Relaxed structures: amorphous SiO2/HfO2 with an oxide layer of 50% Pa and 50% Ta

Each slab has the added oxide between SiO2 below and HfO2 above. Learned potentials melted, quenched and relaxed it. DFT then relaxed only its middle, for up to 12 steps.

A slab (Hf24O116Pa4Si24Ta4), relaxed in r2SCAN:
172
Lattice="10.5 0 0 0 10.5 0 0 0 30" pbc="T T F"
O 0.84 8.941 5.283
O 9.098 7.178 5.525
O 3.725 9.862 5.546
O 5.346 7.885 5.602
O 6.382 10.398 5.737
O 1.665 0.791 5.85
O 8.989 4.465 5.788
O 8.192 1.866 5.943
O 2.261 3.598 6.014
O 4.191 5.452 5.979
O 6.791 5.821 6.003
Si 2.143 9.735 5.987
Si 9.937 8.491 6.062
Si 5.168 9.394 6.17
O 8.937 9.77 6.152
Si 8.383 5.905 6.272
Si 5.375 6.476 6.401
Si 7.77 0.373 6.451
Si 1.586 2.216 6.612
Si 9.028 3.075 6.639
O 0.037 2.566 6.818
Si 2.922 4.879 6.806
O 1.899 6.135 7.045
O 2.336 8.826 7.348
O 10.449 7.977 7.517
Si 1.474 7.513 7.825
O 5.347 9.317 7.799
O 8.534 5.994 7.897
O 7.542 0.557 8.046
O 2.355 1.893 7.998
O 5.153 6.781 7.998
O 8.458 3.424 8.137
O 3.437 4.273 8.237
Si 5.214 8.133 8.913
Si 8.52 4.809 9.008
Si 2.932 2.97 9.052
O 1.527 7.066 9.351
Si 7.382 10.262 9.523
O 6.548 8.818 9.683
O 4.242 2.45 9.863
O 7.154 5.026 9.949
O 4.064 8.045 9.996
O 1.718 3.16 10.105
O 8.791 9.829 10.197
O 9.434 4.714 10.386
O 6.903 0.953 10.547
O 4.217 0.024 10.805
Si 1.167 7.738 10.762
O 1.899 9.213 10.772
O 10.09 7.79 10.988
Si 3.493 9.127 11.062
Si 4.255 1.573 11.203
Si 8.019 4.7 11.316
Si 9.216 9.034 11.544
Si 1.587 2.876 11.689
O 7.635 3.229 11.844
O 1.866 6.911 11.94
Si 7.052 1.73 11.984
O 2.914 1.92 12.086
O 0.236 2.24 12.246
O 5.412 1.841 12.313
O 1.893 4.289 12.404
O 10.138 10.019 12.433
O 8.06 8.356 12.494
O 7.932 5.723 12.554
O 3.777 8.61 12.571
O 7.892 1.025 13.166
Si 2.677 7.56 13.207
Si 8.14 7.046 13.497
O 3.343 6.223 13.843
Pa 10.085 0.998 13.903
O 1.639 8.456 14.044
O 1.678 0.786 14.15
Ta 2.068 4.729 14.205
O 9.52 6.961 14.321
Pa 3.745 1.232 14.574
O 0.313 4.138 14.637
O 6.942 7.223 14.639
O 5.256 10.315 14.759
O 5.535 2.556 14.941
O 3.03 3.299 14.864
O 9.129 9.612 14.914
O 1.43 6.254 15.395
Hf 0.228 8.195 15.419
Hf 7.143 9.702 15.435
O 8.262 3.498 15.738
O 0.034 1.925 16.033
O 7.506 0.914 16.238
Ta 6.675 2.676 16.339
O 2.966 0.513 16.485
Hf 6.513 6.501 16.539
Pa 9.966 4.584 16.577
O 2.382 8.356 16.586
O 4.32 6.325 16.812
O 8.3 5.804 16.922
O 0.246 9.729 16.942
O 6.884 8.45 17.013
Ta 2.479 6.37 17.054
O 6.05 4.436 17.187
O 0.018 7.128 17.195
O 1.62 4.707 17.316
Si 3.131 9.619 17.286
O 5.482 1.729 17.638
O 4.6 9.223 17.72
Pa 0.574 1.324 17.888
O 9.825 3.154 18.331
Hf 0.449 8.491 18.613
O 2.118 2.477 18.722
O 2.243 9.888 18.682
O 2.004 7.041 18.823
O 6.574 6.627 18.941
O 7.26 3.017 18.999
O 7.272 10.34 19.016
Hf 5.934 8.686 19.117
Hf 5.841 4.62 19.214
O 10.276 10.33 19.294
Ta 6.035 1.417 19.394
O 3.979 5.154 19.624
O 9.408 8.115 19.891
O 4.865 0.054 20.019
O 4.858 2.849 20.074
O 9.475 5.151 20.269
O 4.303 8.108 20.273
Hf 2.871 3.206 20.379
Hf 8.755 3.284 20.375
Hf 2.936 6.633 20.543
Hf 8.215 6.626 20.495
Hf 8.675 10.314 20.53
Hf 3.043 9.982 20.585
O 9.657 1.608 20.731
O 6.974 4.869 20.925
O 2.238 1.317 21.017
O 7.168 1.385 21.026
O 1.885 4.866 21.032
O 1.771 8.409 20.998
O 7.089 8.465 20.953
O 3.066 3.14 22.641
O 8.315 3.151 22.633
O 3.068 6.646 22.639
O 8.318 6.637 22.632
O 3.064 10.142 22.64
O 8.312 10.139 22.632
O 0.54 3.144 22.827
O 5.788 3.144 22.827
O 0.543 6.645 22.832
O 5.791 6.643 22.825
O 0.538 10.144 22.826
O 5.787 10.144 22.828
Hf 1.657 1.394 23.123
Hf 6.904 1.394 23.115
Hf 1.66 4.894 23.123
Hf 6.911 4.893 23.118
Hf 1.659 8.395 23.125
Hf 6.907 8.394 23.115
Hf 4.326 3.142 24.223
Hf 9.573 3.143 24.216
Hf 4.328 6.642 24.221
Hf 9.572 6.641 24.218
Hf 4.322 10.142 24.224
Hf 9.571 10.142 24.216
O 0.221 1.393 24.645
O 3.031 1.392 24.595
O 5.474 1.393 24.647
O 8.281 1.395 24.581
O 0.225 4.891 24.647
O 3.037 4.895 24.593
O 5.478 4.893 24.645
O 8.284 4.895 24.593
O 0.223 8.395 24.648
O 3.034 8.395 24.596
O 5.476 8.392 24.644
O 8.282 8.391 24.584

A slab (Hf24O116Pa4Si24Ta4), relaxed in r2SCAN:
172
Lattice="10.5 0 0 0 10.5 0 0 0 30" pbc="T T F"
O 9.739 0.756 5.292
O 1.187 9.284 5.421
O 9.006 8.667 5.619
O 8.738 3.546 5.718
O 8.251 6.157 5.703
Si 10.173 9.781 5.878
O 3.973 8.956 6.021
O 6.047 0.08 6.136
O 2.245 6.961 6.078
Si 9.345 2.083 6.202
O 5.645 2.652 6.228
O 3.972 4.904 6.227
O 6.487 8.022 6.29
Si 2.411 8.58 6.293
Si 8.047 7.609 6.417
Si 8.325 4.835 6.64
O 3.032 2.526 6.746
Si 5.438 9.182 6.696
Si 6.451 1.424 6.94
O 0.265 2.458 6.868
Si 4.377 3.445 6.86
Si 2.793 5.747 7.007
O 8.058 1.578 7.062
Si 1.647 2.975 7.501
O 1.712 4.614 7.478
O 6.914 4.845 7.487
O 10.213 9.863 7.499
O 9.506 5.06 7.753
O 2.159 9.079 7.829
O 8.411 7.379 8.025
O 3.34 6.514 8.319
O 5.422 9.258 8.339
O 4.755 3.789 8.42
O 0.404 7.352 8.422
Si 0.667 8.96 8.443
O 5.941 1.275 8.473
Si 9.608 6.411 8.651
O 1.731 2.239 8.93
Si 6.05 4.673 8.868
Si 5.656 10.491 9.418
O 5.519 6.011 9.583
Si 3.982 6.484 9.78
O 7.012 3.954 9.933
O 0.377 9.434 9.934
O 10.474 3.493 10.234
O 9.402 5.991 10.183
O 4.322 0.039 10.344
O 3.923 7.983 10.258
Si 1.234 2.486 10.458
O 6.829 0.016 10.596
O 3.144 5.572 10.804
Si 9.956 4.769 11.076
O 0.792 1.135 11.204
Si 3.794 9.246 11.195
Si 0.813 10.013 11.374
O 2.285 3.243 11.478
Si 7.089 3.908 11.535
O 2.31 9.536 11.642
O 8.693 4.169 11.925
Si 2.28 4.83 11.938
O 0.712 5.312 11.926
Si 7.041 0.763 12.037
O 6.831 2.371 11.968
O 6.082 4.79 12.395
O 4.644 8.875 12.51
O 10.48 9.427 12.602
O 8.519 0.662 12.69
O 6.11 0.279 13.278
O 2.859 5.1 13.421
O 7.727 8.178 13.483
O 0.501 2.726 13.755
Si 4.854 9.89 13.75
O 3.455 0.285 13.875
Pa 9.057 2.642 14.065
Pa 8.965 9.354 14.132
O 4.48 3.034 14.333
O 7.977 4.58 14.36
Pa 5.959 4.501 14.593
Pa 2.593 2.201 14.681
O 2.327 7.844 14.92
O 0.619 5.535 14.98
O 7.197 2.328 15.083
O 9.386 0.622 15.177
Ta 2.417 6.014 15.169
O 4.858 9.229 15.206
O 1.357 0.502 15.397
O 4.388 5.763 15.743
Hf 2.891 9.626 15.722
O 2.074 3.649 15.96
O 9.428 3.101 16.241
O 3.769 1.007 16.407
O 6.877 7.052 16.456
O 9.404 8.857 16.586
O 6.258 4.116 16.725
Hf 0.242 4.631 16.776
Hf 10.471 0.193 17.041
Ta 7.594 2.526 17.035
O 1.943 6.022 17.081
O 9.455 6.049 17.153
O 1.897 9.729 17.437
O 6.138 1.296 17.56
Ta 8.318 7.464 17.565
Hf 5.485 5.962 17.651
Si 4.599 0.96 17.794
O 8.63 0.986 17.801
O 0.914 1.664 18.186
O 8.027 3.663 18.425
O 4.118 7.221 18.484
O 4.119 10.106 18.64
O 0.826 4.398 18.737
O 4.192 4.646 18.739
O 7.543 9.019 18.692
O 3.784 1.955 18.806
O 7.076 6.417 18.855
Hf 2.48 5.741 18.998
Ta 2.15 0.484 19.175
O 0.338 10.011 19.152
O 9.358 7.365 19.589
Hf 7.842 0.38 19.679
O 6.514 1.8 20.124
O 2.014 7.321 20.087
Hf 0.344 3.065 20.23
Hf 4.213 8.475 20.168
O 9.182 1.907 20.271
Hf 4.101 3.317 20.3
Hf 0.306 8.435 20.328
Hf 7.617 3.459 20.363
Hf 7.321 7.891 20.425
O 2 1.853 20.525
O 2.466 4.471 20.734
O 5.524 7.16 20.748
O 6.013 9.628 20.683
O 2.418 9.751 20.7
O 5.795 4.293 20.822
O 9.375 4.431 20.854
O 9.007 9.628 20.874
O 0.523 3.24 22.44
O 4.048 3.241 22.442
O 7.536 3.238 22.445
O 0.538 8.491 22.438
O 4.058 8.492 22.435
O 7.548 8.489 22.44
O 0.539 0.518 22.631
O 4.043 0.52 22.629
O 7.542 0.52 22.638
O 0.54 5.766 22.638
O 4.046 5.767 22.639
O 7.542 5.769 22.644
Hf 2.291 4.66 22.922
Hf 5.793 4.654 22.931
Hf 9.288 4.654 22.928
Hf 2.292 9.909 22.915
Hf 5.794 9.905 22.919
Hf 9.29 9.904 22.921
Hf 0.535 1.991 24.023
Hf 4.04 1.99 24.023
Hf 7.538 1.991 24.03
Hf 0.544 7.243 24.024
Hf 4.049 7.245 24.023
Hf 7.546 7.245 24.03
O 5.785 0.845 24.446
O 9.29 0.845 24.448
O 2.289 0.85 24.441
O 2.282 3.29 24.39
O 5.787 3.288 24.408
O 9.281 3.288 24.406
O 2.295 6.103 24.447
O 2.299 8.543 24.387
O 5.799 8.541 24.398
O 9.294 8.54 24.401
O 5.793 6.099 24.455
O 9.297 6.098 24.452

A slab (Hf24O116Pa4Si24Ta4), relaxed in r2SCAN:
172
Lattice="10.5 0 0 0 10.5 0 0 0 30" pbc="T T F"
O 8.508 2.124 5.525
O 8 7.351 5.535
O 0.157 7.94 5.492
O 2.84 7.321 5.575
O 0.565 1.267 5.679
O 5.411 6.386 5.74
O 2.162 9.77 5.689
O 5.884 2.443 5.764
O 3.276 1.653 5.896
O 7.429 4.682 5.893
O 9.048 9.944 5.89
Si 1.643 8.293 6.072
Si 9.2 8.319 6.141
Si 9.534 1 6.158
Si 7.337 3.072 6.198
Si 6.974 6.236 6.211
Si 1.981 0.748 6.304
Si 3.934 6.487 6.434
Si 4.66 1.943 6.714
O 3.195 5.057 6.659
O 4.979 0.571 7.53
O 9.196 7.953 7.744
O 1.437 8.235 7.669
O 9.583 1.3 7.761
O 7.467 2.858 7.806
O 4.41 3.12 7.803
O 7.012 6.582 7.813
O 1.915 0.639 7.95
Si 3.121 4.091 7.947
O 4.149 7.168 7.876
O 1.792 3.168 8.079
O 7.395 0.229 8.376
Si 8.22 1.629 8.564
Si 5.835 0.018 8.783
Si 8.152 7.243 8.773
Si 1.863 1.843 9.041
Si 1.585 8.177 9.236
O 5.482 9.016 9.173
O 3.231 4.953 9.261
Si 4.436 7.796 9.322
O 8.951 6.011 9.517
O 1.302 6.67 9.745
O 3.074 8.535 9.79
O 5.63 1.175 9.944
O 3.19 1.936 9.937
O 0.539 9.164 9.964
O 8.365 1.827 10.136
O 7.674 8.136 10.072
O 0.7 1.721 10.151
O 4.887 6.587 10.347
Si 4.015 5.209 10.627
Si 4.59 2.17 10.692
O 4.835 3.81 10.889
Si 9.105 5.482 11.049
O 8.34 4.104 11.231
Si 1.386 6.298 11.327
O 0.149 5.276 11.541
Si 8.403 2.541 11.576
Si 0.356 9.08 11.576
O 2.826 5.613 11.69
Si 8.023 8.107 11.685
Si 0.691 1.524 11.767
O 9.288 9.084 11.909
O 8.415 6.577 12.024
O 1.101 7.724 12.1
O 4.503 1.558 12.176
O 0.938 10.457 12.186
O 9.773 2.059 12.299
O 1.853 2.249 12.589
O 7.278 2.199 12.68
O 6.996 8.576 12.874
O 3.224 9.634 13.72
Pa 3.317 1.314 13.818
O 8.535 4.251 14.286
O 3.214 3.274 14.621
O 5.452 1.369 14.722
Pa 7.347 2.641 14.776
O 2.037 7.243 14.787
Ta 7.244 8.502 14.797
O 5.749 3.972 14.879
O 9.198 7.682 14.879
O 6.885 6.631 15.023
O 8.368 10.076 15.167
Ta 2.581 8.998 15.361
O 0.931 9.838 15.555
Si 4.353 3.779 15.665
O 5.809 9.376 15.724
Pa 8.634 5.751 15.802
O 3.436 0.247 15.991
O 0.146 5.063 16.05
Hf 9.688 9.139 16.343
O 3.86 5.151 16.352
Ta 5.319 0.573 16.507
Pa 1.96 6.018 16.47
O 7.773 3.923 16.684
O 7.001 1.492 16.845
O 4.388 2.613 16.804
O 3.408 7.966 16.825
O 7.913 8.041 16.936
O 0.459 7.613 17.066
O 4.925 0.863 18.372
O 9.695 9.431 18.436
O 9.385 1.567 18.489
Hf 7.693 2.836 18.52
O 2.163 4.005 18.537
O 5.714 6.561 18.54
O 2.121 6.631 18.636
O 2.133 1.471 18.658
O 9.408 4.085 18.675
O 5.694 9.072 18.659
O 5.751 3.622 18.81
Hf 3.879 2.616 18.873
O 9.253 6.896 18.867
Hf 7.309 7.792 18.885
Hf 3.993 7.88 18.873
O 2.128 9.089 18.856
Hf 0.5 2.659 19.063
Ta 0.505 7.88 19.096
O 7.328 1.166 19.863
Hf 9.178 0.124 20.049
Hf 5.65 0.02 20.132
Hf 5.724 5.179 20.116
Hf 2.237 0.101 20.195
Hf 2.26 5.246 20.2
Hf 9.188 5.342 20.23
O 3.968 6.408 20.315
O 7.391 6.375 20.407
O 0.421 1.183 20.485
O 3.957 1.242 20.506
O 7.593 3.878 20.532
O 0.541 6.474 20.48
O 7.563 9.172 20.491
O 3.89 3.899 20.58
O 0.34 9.125 20.629
O 3.977 9.149 20.58
O 0.537 3.91 20.659
O 2.222 5.037 22.279
O 5.719 5.043 22.276
O 9.22 5.037 22.274
O 2.223 10.285 22.278
O 5.72 10.292 22.274
O 9.217 10.288 22.275
O 2.22 2.508 22.471
O 5.719 2.515 22.469
O 9.221 2.511 22.471
O 2.22 7.758 22.472
O 5.72 7.765 22.475
O 9.22 7.76 22.465
Hf 0.471 3.624 22.76
Hf 3.969 3.628 22.76
Hf 7.47 3.629 22.757
Hf 0.47 8.874 22.757
Hf 3.968 8.877 22.762
Hf 7.471 8.879 22.758
Hf 2.219 1.038 23.862
Hf 5.719 1.042 23.859
Hf 9.218 1.039 23.86
Hf 2.219 6.288 23.864
Hf 5.719 6.292 23.863
Hf 9.219 6.29 23.858
O 0.47 4.995 24.231
O 3.971 4.996 24.235
O 7.47 4.997 24.231
O 0.468 10.244 24.229
O 3.971 10.246 24.235
O 7.47 10.247 24.233
O 0.469 2.186 24.289
O 3.969 2.188 24.286
O 7.468 2.189 24.284
O 0.467 7.437 24.286
O 3.967 7.437 24.29
O 7.473 7.439 24.285

A slab (Hf24O116Pa4Si24Ta4), relaxed in r2SCAN:
172
Lattice="10.5 0 0 0 10.5 0 0 0 30" pbc="T T F"
O 2.934 7.616 5.16
O 2.021 5.082 5.314
O 2.283 10.496 5.528
O 10.009 3.853 5.679
O 4.697 5.555 5.718
Si 3.159 6.142 5.844
O 1.854 2.555 5.934
O 7.084 4.106 5.935
Si 2.674 8.983 6.042
Si 1.091 3.98 6.112
O 6.705 0.15 6.293
Si 2.622 1.268 6.512
O 4.266 1.364 6.5
Si 8.585 3.684 6.525
O 9.384 10.019 6.489
Si 6.032 5.204 6.608
O 4.204 9.258 6.62
Si 5.177 0.056 6.899
O 8.49 2.088 6.869
O 6.965 6.523 6.862
O 1.292 8.655 6.874
Si 8.154 0.487 7.02
O 9.471 7.399 7.092
Si 10.236 8.835 7.285
O 2.877 6.383 7.431
O 1.141 4.42 7.678
O 8.774 4.814 7.706
Si 8.352 6.4 7.724
O 2.164 1.002 8.072
O 5.543 4.683 8.082
Si 2.068 5.465 8.495
O 5.476 10.496 8.462
O 8.065 0.122 8.598
O 10.206 9.215 8.865
O 1.173 6.561 9.261
O 8.043 6.656 9.302
O 3.226 4.786 9.373
O 0.027 1.094 9.544
Si 1.516 1.687 9.48
Si 4.84 4.603 9.515
Si 9.411 10.429 9.54
O 6.084 8.219 9.679
Si 5.47 9.694 9.906
O 1.061 3.209 10.06
O 4.875 3.155 10.249
Si 6.767 6.891 10.278
O 5.671 5.691 10.353
O 2.772 1.448 10.498
O 3.963 9.433 10.507
Si 1.603 6.845 10.787
O 8.912 10.241 11.037
O 3.234 6.865 11.1
O 6.326 10.394 11.101
Si 3.781 2.489 11.25
O 1.476 8.414 11.256
Si 1.186 3.895 11.535
O 1.029 5.519 11.488
Si 3.143 8.478 11.526
O 7.222 6.996 11.838
O 2.815 3.666 11.92
Si 7.676 0.251 11.954
O 7.663 1.851 12.213
O 4.549 1.766 12.44
O 0.384 3.524 12.846
O 6.783 4.216 12.947
O 3.506 8.6 13.068
O 7.966 10.059 13.392
Si 7.441 2.819 13.505
Ta 6.822 6.048 13.457
O 4.848 6.309 13.549
Pa 2.836 5.248 13.942
O 1.029 5.969 14.031
O 8.569 5.801 14.212
O 2.588 1.044 14.343
Ta 4.466 1.481 14.335
O 8.764 3.063 14.36
O 5.016 10.226 14.406
O 4.188 3.657 14.524
O 6.381 2.172 14.572
O 0.157 10.372 14.618
Hf 10.235 4.373 14.68
O 6.667 7.609 14.75
Pa 4.569 8.21 14.924
Ta 8.799 9.956 15.13
Si 1.643 0.026 15.21
O 1.75 3.909 15.289
O 9.084 8.246 15.519
O 6.457 5.345 15.627
O 3.27 6.63 15.608
O 2.438 9.13 15.564
O 7.047 10.07 15.951
Hf 5.29 3.887 16.248
Hf 8.036 6.571 16.195
O 4.61 1.778 16.31
O 9.941 5.806 16.341
O 10.318 3.323 16.637
O 1.599 0.729 16.67
O 9.15 0.582 16.825
Hf 6.603 1.004 17.172
Pa 2.013 2.716 17.179
O 6.678 3.01 17.323
O 4.382 8.327 17.359
O 3.986 4.42 17.626
Pa 2.261 8.047 17.645
O 0.309 8.181 17.759
O 8.044 5.074 17.914
O 7.669 7.795 17.865
Ta 9.987 4.718 17.963
Si 9.508 0.915 18.376
O 5.534 0.005 18.453
O 3.184 2.085 18.696
O 1.278 4.212 18.675
O 7.998 1.479 18.822
O 0.435 1.621 18.773
Hf 5.875 8.268 18.977
Hf 7.507 3.534 19.183
Hf 9.175 8.105 19.237
O 2.215 9.644 19.22
O 9.492 3.473 19.344
O 10.002 6.222 19.261
O 5.464 6.404 19.254
O 2.542 6.643 19.324
O 9.698 10.042 19.264
Hf 3.825 0.386 19.567
Hf 4.202 4.969 19.645
O 5.557 3.425 19.897
O 7.413 8.791 20.327
O 4.615 9.037 20.39
Hf 0.804 2.918 20.575
Hf 1.018 6.158 20.68
O 0.281 8.111 20.661
O 2.556 4.53 20.838
Hf 0.754 10.134 20.757
O 2.225 1.163 20.916
O 7.766 3.989 21.148
O 4.804 0.984 21.169
O 10.144 1.3 21.253
O 10.476 4.58 21.356
O 4.934 5.116 21.804
Hf 6.063 3.229 21.944
Hf 6.041 9.865 21.851
O 7.052 1.444 22.117
O 7.647 6.447 22.319
O 5.566 7.896 22.479
O 2.039 9.704 22.478
O 1.674 3.06 22.603
O 1.893 6.32 22.617
O 10.049 9.679 22.601
Hf 3.25 1.068 22.74
Hf 8.856 0.925 22.892
O 4.298 2.886 22.892
Hf 3.193 4.68 22.917
Hf 8.889 4.748 22.857
O 9.935 6.538 22.855
Hf 3.481 8.104 22.926
O 9.544 2.844 23.096
O 4.477 10.028 23.164
Hf 8.552 8.047 23.262
O 7.549 9.841 23.26
O 6.98 4.26 23.637
Hf 6.106 6.124 23.716
O 4.111 6.271 23.978
Hf 0.857 9.777 24.19
Hf 0.681 2.892 24.297
Hf 0.796 6.43 24.316
O 2.069 1.109 24.402
O 10.065 0.927 24.584
O 2.062 4.535 24.625
O 10.085 4.718 24.637
O 2.15 8.156 24.556
O 7.382 7.251 24.668
O 10.123 8.188 24.741

A slab (Hf24O116Pa4Si24Ta4), relaxed in r2SCAN:
172
Lattice="10.5 0 0 0 10.5 0 0 0 30" pbc="T T F"
O 0.076 7.246 5.203
O 2.615 6.814 5.379
O 7.717 6.801 5.732
O 3.907 4.44 5.784
O 1.752 9.341 5.845
O 5.443 2.107 5.87
O 6.523 4.466 5.92
O 3.986 0.092 6.029
O 5.176 6.732 6.021
Si 1.427 7.761 5.955
Si 9.23 7.217 6.132
Si 3.738 6.014 6.211
O 6.92 10.473 6.215
Si 5.208 3.607 6.346
O 9.103 8.836 6.318
Si 5.449 0.635 6.549
Si 6.545 5.991 6.488
Si 2.524 10.424 6.777
O 1.488 1.186 7.002
Si 8.323 10.082 6.986
O 9.348 0.839 7.188
O 10.342 3.313 7.216
O 9.539 5.99 7.176
O 1.266 7.563 7.571
Si 0.108 1.765 7.697
O 3.376 6.123 7.796
O 5.057 3.62 7.963
Si 10.142 4.735 7.997
O 6.45 5.825 8.139
O 5.37 0.556 8.168
O 2.964 9.984 8.295
O 7.96 9.428 8.412
O 1.083 5.178 8.607
Si 2.001 6.512 8.567
Si 5.653 4.68 9.026
Si 4.172 0.146 9.174
O 9.194 4.29 9.213
O 0.002 1.966 9.352
O 3.567 1.445 9.938
O 2.349 7.039 10.014
Si 8.337 9.622 9.984
O 6.821 4.357 10.115
O 4.385 4.86 10.061
Si 9.797 3.186 10.241
O 7.755 0.575 10.339
O 4.56 9.534 10.267
O 9.941 9.552 10.447
O 7.632 8.61 10.996
O 0.293 4.032 11.199
O 8.638 2.708 11.255
Si 3.075 1.59 11.474
Si 4.193 4.511 11.644
Si 6.962 5.093 11.564
O 6.356 6.59 11.592
Si 2.201 6.901 11.633
O 1.504 1.152 11.653
Si 7.929 1.352 11.748
O 0.594 6.579 11.797
Si 4.118 9.365 11.829
O 3.42 3.086 11.943
O 8.541 5.298 11.98
O 2.808 8.408 11.993
Ta 0.213 10.314 12.046
Si 10.193 5.232 12.16
O 3.16 5.67 12.18
Si 6.784 8.006 12.226
O 3.847 0.421 12.339
O 5.672 4.372 12.368
O 6.568 1.397 12.546
O 9.142 0.61 12.631
O 5.401 8.79 12.573
O 0.744 9.34 13.441
O 7.56 7.978 13.626
O 0.045 4.865 13.661
O 1.983 7.019 14.245
Pa 5.575 1.271 14.52
O 3.482 9.767 14.726
O 7.113 2.615 14.892
O 4.048 2.946 15.012
O 6.482 10.027 15.027
Pa 1.545 5.117 15.134
Ta 2.072 8.79 15.167
O 0.822 3.178 15.521
Ta 7.079 8.177 15.539
O 7.542 6.3 15.745
O 0.176 6.292 16.116
O 0.939 10.015 16.068
O 2.827 7.69 16.626
O 5.456 7.841 16.558
O 8.473 8.711 16.63
O 5.534 1.633 16.675
Hf 7.528 2.98 16.798
Pa 0.579 1.562 16.883
Ta 4.101 2.989 16.894
O 8.972 1.521 16.97
O 2.685 4.546 16.997
Hf 9.038 6.5 17.127
O 2.625 1.806 17.227
O 5.742 4.138 17.188
O 8.884 4.432 17.203
Si 4.165 7.568 17.529
O 10.053 7.872 18.464
O 4.237 6.263 18.585
O 0.423 3.078 18.717
O 4.105 8.68 18.703
O 0.307 0.424 18.809
O 7.621 5.89 18.946
Pa 9.005 9.678 18.884
O 7.29 0.577 18.988
O 4.311 0.867 19.003
O 7.439 3.253 18.962
O 3.967 3.549 18.974
O 0.338 5.622 18.967
O 7.176 8.558 18.961
Hf 2.06 4.442 19.114
Hf 5.776 4.554 19.265
Hf 9.219 4.359 19.373
Hf 5.583 9.912 19.422
Hf 0.317 7.157 20.397
Hf 0.528 1.657 20.492
Hf 3.873 1.95 20.532
Hf 7.327 7.214 20.54
Hf 3.768 7.314 20.482
O 1.997 8.18 20.457
Hf 7.421 1.886 20.568
O 2.081 3.056 20.565
O 5.707 3.089 20.716
O 2.357 5.679 20.735
O 9.114 8.308 20.684
O 9.246 2.941 20.753
O 5.533 8.365 20.836
O 9.158 0.454 20.864
O 5.685 5.807 20.874
O 2.193 0.617 21.015
O 9.172 5.715 20.961
O 5.728 0.555 21.068
O 7.424 1.646 22.623
O 0.427 1.651 22.626
O 3.918 1.65 22.625
O 0.43 6.898 22.607
O 3.913 6.899 22.608
O 7.423 6.892 22.605
O 0.425 4.369 22.819
O 3.925 4.369 22.819
O 7.425 4.364 22.809
O 0.428 9.622 22.809
O 3.923 9.623 22.809
O 7.425 9.619 22.802
Hf 2.175 0.242 23.106
Hf 5.676 0.236 23.101
Hf 9.177 0.236 23.102
Hf 2.175 5.486 23.097
Hf 5.676 5.48 23.093
Hf 9.175 5.479 23.092
Hf 0.425 2.899 24.213
Hf 3.925 2.899 24.212
Hf 7.425 2.897 24.209
Hf 0.427 8.146 24.193
Hf 3.923 8.148 24.194
Hf 7.426 8.145 24.188
O 2.174 1.603 24.588
O 5.675 1.601 24.579
O 9.175 1.599 24.581
O 2.175 4.048 24.632
O 5.678 4.045 24.631
O 9.172 4.044 24.63
O 9.176 6.849 24.56
O 2.174 6.853 24.572
O 5.673 6.852 24.559
O 2.175 9.296 24.625
O 5.677 9.292 24.62
O 9.174 9.289 24.618
